Relaxed structures: P63/mmc La(0001) on I4/mmm ZrH2(101)

10 cells of La(0001) on 12 of ZrH2(101), with [5-4-10] along [11-1]; the film is strained by +0.9% and −3.0% in the plane and +1.3% along its normal. The learned potential PET-MAD placed the film on the substrate, for up to three pairs of terminations. DFT then relaxed up to 6 Å on each side of the interface, with the rest of the substrate held and the rest of the film rigid, and the same atoms of each slab alone.

The interface (H96La40Zr48), relaxed in r2SCAN+rVV10:
184
Lattice="9.9901 0 0 4.0609 11.9277 0 0 0 34.56" pbc="T T F"
H 0.93 1.489 6.856
H 4.26 1.489 6.856
H 7.59 1.489 6.856
H 2.778 4.471 6.856
H 6.108 4.471 6.856
H 9.438 4.471 6.856
H 4.626 7.452 6.856
H 7.956 7.452 6.856
H 11.286 7.452 6.856
H 6.473 10.434 6.856
H 9.803 10.434 6.856
H 13.133 10.434 6.856
Zr 2.627 2.496 7.721
Zr 5.957 2.496 7.721
Zr 9.287 2.496 7.721
Zr 4.474 5.478 7.721
Zr 7.804 5.478 7.721
Zr 11.135 5.478 7.721
Zr 2.992 8.46 7.721
Zr 6.322 8.46 7.721
Zr 9.652 8.46 7.721
Zr 4.84 11.442 7.721
Zr 8.17 11.442 7.721
Zr 11.5 11.442 7.721
H 2.429 0.552 8.381
H 5.759 0.552 8.381
H 9.089 0.552 8.381
H 4.277 3.534 8.381
H 7.607 3.534 8.381
H 10.937 3.534 8.381
H 2.795 6.516 8.381
H 6.125 6.516 8.381
H 9.455 6.516 8.381
H 4.642 9.498 8.381
H 7.972 9.498 8.381
H 11.302 9.498 8.381
H 2.401 2.634 9.749
H 5.731 2.634 9.749
H 9.061 2.634 9.749
H 4.248 5.616 9.749
H 7.578 5.616 9.749
H 10.908 5.616 9.749
H 6.096 8.598 9.749
H 9.426 8.598 9.749
H 12.756 8.598 9.749
H 4.614 11.58 9.749
H 7.944 11.58 9.749
H 11.274 11.58 9.749
Zr 2.21 0.69 10.507
Zr 5.54 0.69 10.507
Zr 8.87 0.69 10.507
Zr 4.058 3.672 10.507
Zr 7.388 3.672 10.507
Zr 10.718 3.672 10.507
Zr 2.576 6.654 10.507
Zr 5.906 6.654 10.507
Zr 9.236 6.654 10.507
Zr 4.423 9.636 10.507
Zr 7.753 9.636 10.507
Zr 11.084 9.636 10.507
H 3.877 1.721 11.189
H 7.207 1.721 11.189
H 10.537 1.721 11.189
H 2.394 4.703 11.189
H 5.724 4.703 11.189
H 9.054 4.703 11.189
H 4.242 7.685 11.189
H 7.572 7.685 11.189
H 10.902 7.685 11.189
H 6.09 10.667 11.189
H 9.42 10.667 11.189
H 12.75 10.667 11.189
H 1.993 0.828 12.566
H 5.324 0.823 12.575
H 8.656 0.831 12.571
H 3.826 3.809 12.57
H 7.162 3.8 12.57
H 10.491 3.82 12.566
H 2.336 6.805 12.57
H 5.664 6.789 12.569
H 8.995 6.804 12.565
H 4.193 9.778 12.571
H 7.527 9.779 12.569
H 10.855 9.783 12.572
Zr 10.307 1.878 13.247
Zr 2.145 4.864 13.249
Zr 8.804 4.862 13.238
Zr 3.64 1.866 13.254
Zr 6.976 1.86 13.265
Zr 5.477 4.844 13.253
Zr 3.984 7.84 13.257
Zr 7.306 7.84 13.251
Zr 10.639 7.846 13.258
Zr 5.844 10.815 13.253
Zr 9.177 10.809 13.27
Zr 12.503 10.82 13.26
H 1.994 2.909 13.971
H 5.323 2.881 13.991
H 8.654 2.9 13.958
H 3.823 5.874 13.969
H 7.145 5.88 13.956
H 10.469 5.891 13.971
H 5.65 8.866 13.985
H 8.977 8.859 13.986
H 12.319 8.868 13.98
H 7.524 11.842 13.979
H 10.852 11.833 14.016
H 4.193 11.851 13.967
H 3.522 1.963 15.346
H 10.208 2.001 15.327
H 5.305 4.88 15.341
H 1.986 4.998 15.329
H 8.657 4.963 15.323
H 3.806 7.909 15.332
H 7.109 7.901 15.341
H 10.471 7.975 15.347
H 5.677 10.902 15.335
H 12.386 10.902 15.338
H 6.895 1.921 15.353
H 9.038 10.906 15.363
Zr 3.287 0.011 16.049
Zr 9.972 0.053 16.023
Zr 8.557 3.009 16.008
Zr 1.877 3.063 16.041
Zr 6.924 5.928 15.992
Zr 3.66 5.965 16.048
Zr 10.295 6.055 16.026
Zr 5.432 8.94 16.049
Zr 5.226 2.924 16.069
Zr 8.757 8.962 16.059
Zr 12.141 8.963 16.071
Zr 10.753 11.903 16.1
H 1.676 1.094 16.726
H 7.113 9.971 16.744
H 5.027 0.969 16.755
H 3.608 4.001 16.761
H 10.234 4.084 16.795
H 8.593 6.978 16.802
H 10.498 9.924 16.839
H 3.831 10.005 16.83
H 8.367 1.036 16.93
H 6.904 3.954 16.872
H 5.321 6.989 16.904
H 12.033 6.993 16.918
La 7.439 6.681 19.014
La 3.656 7.534 19.017
La 13.071 10.971 19.02
La 4.962 0.582 19.14
La 1.619 1.592 19.107
La 7.823 2.758 19.054
La 4.287 4.154 19.109
La 10.869 5.048 19.054
La 6.704 10.073 19.121
La 10.277 9.001 19.154
La 7.417 0.662 22.002
La 3.919 2.04 22.044
La 10.149 3.109 21.985
La 6.685 4.384 21.95
La 2.939 5.523 22.006
La 9.511 6.734 21.99
La 5.791 7.928 21.959
La 12.345 9.104 22.032
La 5.171 11.526 21.97
La 8.654 10.25 22.175
La 2.915 0.24 25.1
La 9.315 1.433 25.1
La 5.725 2.626 25.1
La 2.135 3.819 25.1
La 8.535 5.011 25.1
La 4.945 6.204 25.1
La 11.345 7.397 25.1
La 7.755 8.59 25.1
La 4.165 9.782 25.1
La 10.566 10.975 25.1
La 7.162 0.983 27.891
La 3.572 2.176 27.891
La 9.972 3.369 27.891
La 6.382 4.561 27.891
La 2.793 5.754 27.891
La 9.193 6.947 27.891
La 5.603 8.139 27.891
La 12.003 9.332 27.891
La 8.413 10.525 27.891
La 4.823 11.718 27.891

The strained slab of P63/mmc La(0001) alone (La40), relaxed in r2SCAN+rVV10:
40
Lattice="9.9901 0 0 4.0609 11.9277 0 0 0 22.4" pbc="T T F"
La 3.636 0.411 6.87
La 10.092 1.627 6.898
La 6.473 2.851 6.88
La 2.89 4.08 6.913
La 9.267 5.224 6.87
La 5.672 6.403 6.868
La 12.076 7.588 6.858
La 8.555 8.836 6.917
La 4.905 10.008 6.883
La 11.296 11.213 6.878
La 7.951 1.124 9.733
La 4.342 2.287 9.721
La 10.746 3.497 9.73
La 7.138 4.683 9.73
La 9.962 7.059 9.734
La 6.375 8.27 9.717
La 12.76 9.459 9.713
La 5.589 11.831 9.748
La 3.589 5.894 9.762
La 9.201 10.666 9.763
La 5.899 1.059 12.777
La 2.309 2.252 12.777
La 8.71 3.444 12.777
La 5.119 4.637 12.777
La 11.52 5.83 12.777
La 7.93 7.023 12.777
La 4.34 8.216 12.777
La 10.74 9.408 12.777
La 7.15 10.601 12.777
La 13.55 11.794 12.777
La 3.747 0.609 15.568
La 10.147 1.802 15.568
La 6.557 2.994 15.568
La 2.967 4.187 15.568
La 9.367 5.38 15.568
La 5.777 6.573 15.568
La 12.177 7.765 15.568
La 8.587 8.958 15.568
La 4.997 10.151 15.568
La 11.398 11.344 15.568
